Relaxed crystal structures

CrVN2 (P63/mmc), relaxed in r2SCAN:
{"group": "P6_3/mmc", "cell": {"a": 2.791, "c": 10.284}, "sites": [["Cr", "2a", 0, 0, 0], ["V", "2b", 0, 0, 0.25], ["N", "4f", "1/3", "2/3", 0.1237]]}
